Relaxed structures from a DFT study of a recoiling Si atom in SiC (P63mc); 4H polytype, on one of the polytype's inequivalent sites, bonded to 4 C, 192-atom cell at 0 K, towards that neighbour, 3° from pointing at a bonded neighbour, 109° from the c axis, on a line that passes 0.1 Å from the C atom 1.9 Å ahead

They can include metastable forms, forms that only their symmetry keeps from distorting, and reference structures, such as a clean host or a free molecule. Many lattices were held, and may come from another functional. Learned potentials proposed many of the starting structures, and made any amorphous part.

A supercell after a recoil (96 C and 96 Si atoms), relaxed in r2SCAN:
192
Lattice="-9.2314 0 10.075 9.2314 0 10.075 9.2314 10.6595 0" pbc="T T T"
C 7.675 7.914 1.841
C 9.216 10.572 1.843
C 1.522 2.573 1.856
C 3.059 5.228 1.888
C 6.148 5.232 1.876
Si 7.657 9.701 2.435
Si -0.017 1.687 2.482
Si 3.065 1.692 2.485
Si 1.518 4.348 2.5
Si 4.607 4.343 2.503
Si 6.142 7.02 2.481
C 7.678 9.691 4.349
C -0.005 1.688 4.374
C 3.07 1.707 4.38
C 4.613 4.344 4.399
C 1.526 4.355 4.387
C 7.695 4.363 4.388
C 3.077 7.014 4.379
C 6.148 7.015 4.379
C 9.228 7.03 4.381
C 4.615 9.681 4.368
C 10.779 9.694 4.388
Si -1.545 2.565 4.999
Si 1.528 2.583 5.005
Si 4.618 2.563 5.024
Si -0.012 5.241 5.007
Si 3.071 5.235 5.009
Si 6.15 5.237 5.014
Si 4.613 7.903 5.001
Si 7.684 7.91 4.993
Si 10.768 7.915 5.011
Si 6.148 10.566 4.999
Si 9.227 10.571 4.993
Si 12.318 10.608 5.011
C 3.087 0.011 6.92
C -1.515 2.521 6.888
C 4.628 2.547 6.934
C 1.525 2.597 6.889
C 7.707 2.61 6.891
C -0.017 5.242 6.895
C 3.075 5.227 6.896
C 6.151 5.23 6.906
C 9.243 5.254 6.9
C 1.553 7.891 6.889
C 4.617 7.894 6.891
C 7.69 7.899 6.887
C 10.777 7.908 6.905
C 3.084 10.55 6.892
C 6.158 10.552 6.889
C 9.246 10.554 6.884
Si 4.785 0.727 7.539
Si -4.615 0.769 7.523
Si -1.525 0.764 7.519
Si 1.53 0.842 7.526
Si -3.043 3.362 7.526
Si 3.076 3.448 7.532
Si 6.145 3.445 7.547
Si -0.013 3.469 7.521
Si 9.23 3.477 7.527
Si -1.57 6.132 7.519
Si 1.529 6.117 7.522
Si 4.61 6.118 7.525
Si 7.687 6.119 7.524
Si 10.782 6.129 7.544
Si 3.081 8.777 7.521
Si 6.152 8.779 7.52
Si 9.226 8.782 7.524
Si 12.233 8.931 7.519
C -7.697 0.79 9.41
C -4.624 0.787 9.415
C -1.549 0.79 9.413
C 1.484 0.83 9.414
C 7.723 0.817 9.383
C -3.089 3.442 9.422
C 6.069 3.368 9.444
C -0.04 3.48 9.418
C 3.017 3.477 9.421
C 9.214 3.47 9.422
C -1.57 6.135 9.416
C 1.519 6.13 9.418
C 4.598 6.116 9.421
C 7.666 6.096 9.42
C 10.779 6.151 9.435
C -0.002 8.789 9.404
C 3.073 8.784 9.417
C 6.148 8.782 9.415
C 9.223 8.784 9.418
C 15.396 8.817 9.39
C 12.348 8.909 9.408
C 13.818 6.061 9.507
Si 15.368 10.609 9.862
Si -4.63 2.561 10.046
Si -1.553 2.566 10.046
Si 1.486 2.599 10.046
Si 7.667 2.569 10.044
Si 10.745 2.562 10.046
Si 3.055 5.243 10.044
Si 9.222 5.246 10.045
Si -0.025 5.253 10.039
Si -1.547 7.916 10.025
Si 1.529 7.905 10.036
Si 4.609 7.896 10.042
Si 7.678 7.884 10.04
Si 13.852 7.926 10.014
Si 10.791 7.954 10.044
Si 0 10.562 10.029
Si 3.067 10.564 10.033
Si 6.148 10.563 10.032
Si 9.213 10.564 10.041
Si 3.069 0.123 10.125
Si 4.43 2.475 10.131
Si -3.074 5.217 10.073
Si 6.111 5.193 10.051
Si 12.272 5.211 10.092
C 15.324 10.613 11.832
C -4.627 2.573 11.931
C -1.548 2.577 11.931
C 1.518 2.583 11.938
C 7.674 2.575 11.931
C 3.062 5.245 11.933
C 6.136 5.236 11.939
C 9.22 5.238 11.928
C -0.016 5.251 11.93
C 1.527 7.912 11.927
C 4.605 7.91 11.934
C 7.682 7.895 11.925
C 10.769 7.911 11.927
C 13.837 7.909 11.912
C 3.06 10.578 11.916
C 6.154 10.575 11.913
C 9.223 10.569 11.923
C 4.578 2.594 11.994
C 12.273 10.582 11.986
Si 4.608 9.708 12.526
Si 7.69 9.677 12.542
Si 13.828 9.693 12.54
Si -3.084 1.692 12.558
Si -0.015 1.686 12.563
Si 3.048 1.697 12.606
Si 6.126 1.697 12.553
Si -1.543 4.354 12.572
Si 1.521 4.36 12.566
Si 4.596 4.363 12.579
Si 7.68 4.35 12.561
Si -0.014 7.03 12.558
Si 3.06 7.018 12.555
Si 6.143 7.014 12.565
Si 9.228 7.014 12.552
Si 12.303 7.018 12.561
Si 1.53 9.688 12.559
Si 10.752 9.678 12.572
C -3.073 1.702 14.447
C 9.23 7.01 14.44
C 4.62 9.748 14.399
C 7.708 9.676 14.418
C -0.009 1.687 14.455
C 3.058 1.687 14.486
C 6.143 1.682 14.453
C 7.683 4.349 14.453
C 1.532 4.356 14.462
C 4.602 4.35 14.471
C 3.066 7.014 14.458
C 6.131 7.024 14.476
C 10.766 9.674 14.46
Si 4.578 7.983 14.969
Si 6.194 10.582 15.045
Si -1.54 2.588 15.081
Si 1.521 2.573 15.088
Si 4.605 2.567 15.088
Si 3.074 5.232 15.089
Si 6.14 5.221 15.084
Si 0 5.252 15.086
Si 7.702 7.91 15.064
Si 10.767 7.896 15.078
Si 9.233 10.563 15.07
Si 12.303 10.56 15.08
C 4.567 8.389 16.784
C 7.744 7.904 16.93
C 6.302 10.603 16.888
C 1.513 2.543 16.971
C 4.608 2.541 16.977
C 6.21 5.085 16.958
C 3.03 5.153 16.977
C 9.263 10.561 16.953
C 5.11 7.307 17.434
Si -1.471 0.834 17.561
Si 1.545 0.775 17.592
Si 3.037 3.391 17.605
Si 6.223 8.816 17.567
Si 9.253 8.787 17.58
Si 4.617 5.694 17.73
C 3.053 3.443 19.502

A supercell after a recoil (96 C and 96 Si atoms), relaxed in r2SCAN:
192
Lattice="-9.2314 0 10.075 9.2314 0 10.075 9.2314 10.6595 0" pbc="T T T"
C 7.644 7.937 1.835
C 9.219 10.577 1.85
C 1.541 2.563 1.862
C 3.074 5.219 1.863
C 6.144 5.226 1.858
Si -0.001 1.688 2.495
Si 3.081 1.674 2.491
Si 1.534 4.338 2.495
Si 4.612 4.327 2.5
Si 6.131 7.01 2.476
Si 7.674 9.709 2.481
C 0.004 1.677 4.391
C 3.085 1.661 4.392
C 1.539 4.33 4.392
C 4.615 4.308 4.409
C 7.685 4.332 4.374
C 3.077 6.991 4.386
C 6.141 6.999 4.374
C 9.205 7.003 4.356
C 4.622 9.667 4.381
C 7.687 9.676 4.379
C 10.76 9.662 4.364
Si 4.631 2.515 5.042
Si -1.526 2.571 5.032
Si 1.549 2.553 5.017
Si 0 5.221 5.015
Si 3.079 5.208 5.02
Si 6.149 5.219 5.005
Si 4.611 7.888 5.005
Si 7.677 7.892 4.995
Si 10.744 7.882 4.982
Si 12.307 10.532 4.985
Si 6.156 10.561 5.016
Si 9.231 10.554 5.003
C 1.56 2.541 6.907
C -1.522 2.556 6.911
C 7.696 2.552 6.887
C 0.001 5.211 6.905
C 3.086 5.19 6.911
C 6.146 5.213 6.891
C 9.215 5.213 6.882
C 1.532 7.878 6.895
C 4.607 7.885 6.893
C 7.677 7.884 6.883
C 10.733 7.857 6.867
C 9.242 10.544 6.893
C 12.305 10.494 6.864
C 3.08 10.552 6.894
C 6.158 10.553 6.901
C 4.65 2.453 6.982
Si 4.685 0.559 7.497
Si -4.613 0.782 7.526
Si -1.525 0.776 7.526
Si 1.57 0.757 7.513
Si -3.068 3.443 7.532
Si 0.02 3.436 7.537
Si 6.169 3.438 7.545
Si 9.232 3.441 7.518
Si -1.544 6.108 7.525
Si 1.542 6.095 7.528
Si 4.613 6.106 7.526
Si 7.684 6.108 7.52
Si 10.746 6.091 7.521
Si 12.268 8.714 7.499
Si 3.068 8.775 7.522
Si 6.145 8.775 7.523
Si 9.217 8.764 7.515
Si 3.115 3.395 7.559
C 14.155 10.333 9.227
C 15.106 8.824 9.257
C 1.65 0.746 9.406
C -7.702 0.786 9.417
C -4.608 0.783 9.419
C -1.502 0.777 9.419
C 7.699 0.867 9.412
C -3.056 3.441 9.424
C 0.031 3.447 9.428
C 9.264 3.468 9.415
C 6.227 3.559 9.426
C 1.536 6.109 9.42
C 4.61 6.131 9.42
C 7.702 6.142 9.416
C 10.744 6.069 9.417
C 13.821 6.051 9.41
C -1.584 6.176 9.42
C 12.186 8.618 9.394
C -0.055 8.808 9.406
C 3.051 8.785 9.415
C 6.138 8.783 9.416
C 9.21 8.771 9.41
C 3.152 3.404 9.453
Si 1.596 2.536 10.049
Si -4.605 2.558 10.043
Si -1.514 2.556 10.042
Si 7.738 2.64 10.044
Si 10.778 2.558 10.045
Si -3.088 5.221 10.043
Si -0.016 5.249 10.04
Si 3.093 5.215 10.05
Si 9.221 5.224 10.044
Si 12.288 5.193 10.045
Si 6.166 5.288 10.049
Si 10.696 7.822 10.043
Si 13.751 7.809 10.006
Si 1.503 7.9 10.031
Si 4.594 7.903 10.038
Si 7.679 7.905 10.035
Si -1.651 8.012 10.019
Si 12.379 10.349 10.023
Si 9.281 10.541 10.031
Si -0.027 10.585 10.04
Si 3.071 10.562 10.038
Si 6.168 10.558 10.037
Si 6.05 0.562 10.216
Si 4.784 2.634 10.182
C -4.613 2.559 11.931
C -1.53 2.56 11.927
C 1.55 2.561 11.931
C 7.692 2.588 11.945
C -0.016 5.238 11.922
C 3.067 5.243 11.932
C 9.227 5.228 11.934
C 6.149 5.252 11.942
C 1.511 7.905 11.912
C 4.601 7.898 11.923
C 7.689 7.894 11.921
C 10.756 7.88 11.932
C 13.831 7.894 11.907
C 3.072 10.561 11.925
C 6.162 10.557 11.922
C 9.253 10.557 11.914
C 12.335 10.552 11.908
C 4.62 2.641 12.047
C 15.375 10.638 11.986
Si -0.035 7.024 12.534
Si 3.051 7.016 12.544
Si 1.525 9.678 12.547
Si 4.613 9.672 12.545
Si 7.71 9.668 12.536
Si 10.783 9.664 12.55
Si -3.071 1.675 12.554
Si 0.01 1.673 12.554
Si 3.091 1.685 12.564
Si -1.546 4.339 12.556
Si 1.531 4.347 12.554
Si 4.603 4.394 12.609
Si 7.687 4.361 12.575
Si 6.147 7.02 12.559
Si 9.222 7.001 12.565
Si 12.3 6.998 12.562
Si 13.859 9.678 12.556
Si 6.153 1.737 12.652
C -3.067 1.663 14.444
C 0.005 1.669 14.448
C 1.53 4.337 14.449
C 3.05 7 14.431
C 6.149 7.007 14.449
C 4.619 9.66 14.433
C 7.719 9.654 14.417
C 10.783 9.664 14.45
C 3.084 1.672 14.461
C 6.164 1.696 14.515
C 7.688 4.345 14.469
C 4.609 4.367 14.492
C 9.232 6.992 14.455
Si 4.592 7.878 15.043
Si 6.184 10.535 15.02
Si -1.535 2.556 15.074
Si 1.539 2.558 15.075
Si 4.613 2.578 15.1
Si -0.013 5.224 15.066
Si 3.059 5.232 15.083
Si 6.152 5.236 15.093
Si 7.696 7.884 15.06
Si 10.77 7.883 15.079
Si 9.239 10.551 15.067
Si 12.316 10.554 15.08
C 4.577 7.85 16.912
C 7.694 7.866 16.945
C 6.222 10.49 16.867
C 1.538 2.553 16.964
C 4.616 2.562 16.982
C 3.056 5.212 16.968
C 6.154 5.218 16.975
C 9.236 10.549 16.961
Si 6.123 8.724 17.5
Si -1.541 0.774 17.585
Si 1.539 0.778 17.596
Si 3.072 3.439 17.603
Si 4.6 6.088 17.587
Si 9.215 8.775 17.587
C 3.08 3.428 19.496
